Relaxed structures: Fm-3m Au(111) on Cmc21 Al4CO4(110)

6 cells of Au(111) on 1 of Al4CO4(110), with [1-21] along [1-10]; the film is strained by +4.0% and +1.8% in the plane and −3.8% along its normal. The learned potential PET-MAD placed the film on the substrate, for up to three pairs of terminations. DFT then relaxed up to 6 Å on each side of the interface, with the rest of the substrate held and the rest of the film rigid, and the same atoms of each slab alone.

The interface (Al32Au30C8O32), relaxed in r2SCAN+rVV10:
102
Lattice="5.126 0 0 0 9.0732 0 0 0 44.8" pbc="T T F"
O 0.474 2.805 7.225
Al 4.39 1.924 8.049
Al 1.533 3.632 8.249
O 4.766 0.342 8.513
C 3.118 2.967 9.037
O 0.58 4.894 9.081
O 3.067 6.008 9.18
Al 1.474 6.336 9.627
Al 3.996 4.625 9.654
Al 4.904 9.049 10.189
Al 2.468 1.869 10.478
O 3.256 0.305 10.864
O 0.736 1.397 10.886
C 0.732 7.489 10.893
O 4.222 4.814 11.447
Al 2.175 8.342 11.863
Al 4.776 6.43 12.036
O 2.462 2.725 12.053
Al 0.98 1.893 12.636
O 3.298 7.243 12.629
Al 3.605 3.798 12.82
O 1.604 0.299 13.246
C 5.036 2.943 13.797
O 5.043 5.942 13.802
O 2.533 4.835 13.872
Al 3.314 6.432 14.218
Al 0.853 4.527 14.434
Al 1.713 9.064 15.014
Al 4.379 1.895 15.229
O 0.034 0.299 15.575
O 2.65 1.405 15.645
C 2.657 7.48 15.65
O 0.963 4.835 16.201
Al 4.091 8.337 16.617
O 4.395 2.708 16.822
Al 1.576 6.432 16.796
Al 2.912 1.895 17.404
O 0.093 7.245 17.378
Al 0.397 3.8 17.583
O 3.525 0.299 17.998
C 1.831 2.943 18.55
O 4.454 4.835 18.625
O 1.838 5.942 18.554
Al 0.11 6.432 18.97
Al 2.775 4.527 19.186
Al 3.635 9.064 19.766
Al 1.174 1.895 19.982
O 1.955 0.299 20.327
O 4.572 1.405 20.398
C 4.578 7.48 20.402
O 2.892 4.836 20.954
Al 0.882 8.334 21.374
O 1.197 2.701 21.581
Al 3.509 6.431 21.558
O 2.031 7.265 22.143
Al 4.841 1.893 22.16
Al 2.315 3.813 22.334
O 0.267 0.279 22.752
C 3.755 2.953 23.309
O 1.247 4.852 23.348
O 3.764 5.931 23.315
Al 2.042 6.424 23.721
Al 4.717 4.508 23.988
Al 0.473 0.094 24.541
Al 3.02 1.813 24.594
O 1.419 1.477 25.021
C 1.371 7.523 25.142
O 3.915 0.38 25.16
O 4.867 4.818 25.691
Al 2.841 8.33 26.076
Al 0.222 6.387 26.186
O 3.929 7.194 26.836
Au 2.408 0.535 28.326
Au 4.919 1.889 28.285
Au 2.369 3.349 28.289
Au 2.057 6.195 28.279
Au 4.883 4.624 28.356
Au 5.124 8.22 28.521
Au 3.208 4.934 30.632
Au 0.577 6.395 30.635
Au 3.154 7.887 30.573
Au 0.722 0.443 30.734
Au 3.297 1.916 30.683
Au 0.712 3.391 30.687
Au 4.089 0.394 32.938
Au 1.526 1.906 32.938
Au 4.089 3.418 32.938
Au 1.526 4.93 32.938
Au 4.089 6.443 32.938
Au 1.526 7.955 32.938
Au 2.371 0.39 35.215
Au 4.934 1.903 35.215
Au 2.371 3.415 35.215
Au 4.934 4.927 35.215
Au 2.371 6.439 35.215
Au 4.934 7.951 35.215
Au 0.652 0.391 37.536
Au 3.215 1.903 37.536
Au 0.652 3.415 37.536
Au 3.215 4.927 37.536
Au 0.652 6.439 37.536
Au 3.215 7.952 37.536

The strained slab of Fm-3m Au(111) alone (Au30), relaxed in r2SCAN+rVV10:
30
Lattice="5.126 0 0 0 9.0732 0 0 0 22.4" pbc="T T F"
Au 2.415 0.394 6.629
Au 4.977 1.905 6.629
Au 2.415 3.417 6.629
Au 4.981 4.932 6.629
Au 2.418 6.442 6.629
Au 4.98 7.954 6.629
Au 0.679 0.394 8.919
Au 3.241 1.907 8.92
Au 0.678 3.419 8.919
Au 3.242 4.931 8.919
Au 0.68 6.444 8.92
Au 3.242 7.956 8.919
Au 4.092 0.396 11.197
Au 1.529 1.908 11.197
Au 4.092 3.421 11.197
Au 1.529 4.933 11.197
Au 4.092 6.445 11.197
Au 1.529 7.957 11.197
Au 2.374 0.393 13.474
Au 4.937 1.905 13.474
Au 2.374 3.417 13.474
Au 4.937 4.929 13.474
Au 2.374 6.442 13.474
Au 4.937 7.954 13.474
Au 0.655 0.393 15.796
Au 3.218 1.905 15.796
Au 0.655 3.417 15.796
Au 3.218 4.93 15.796
Au 0.655 6.442 15.796
Au 3.218 7.954 15.796
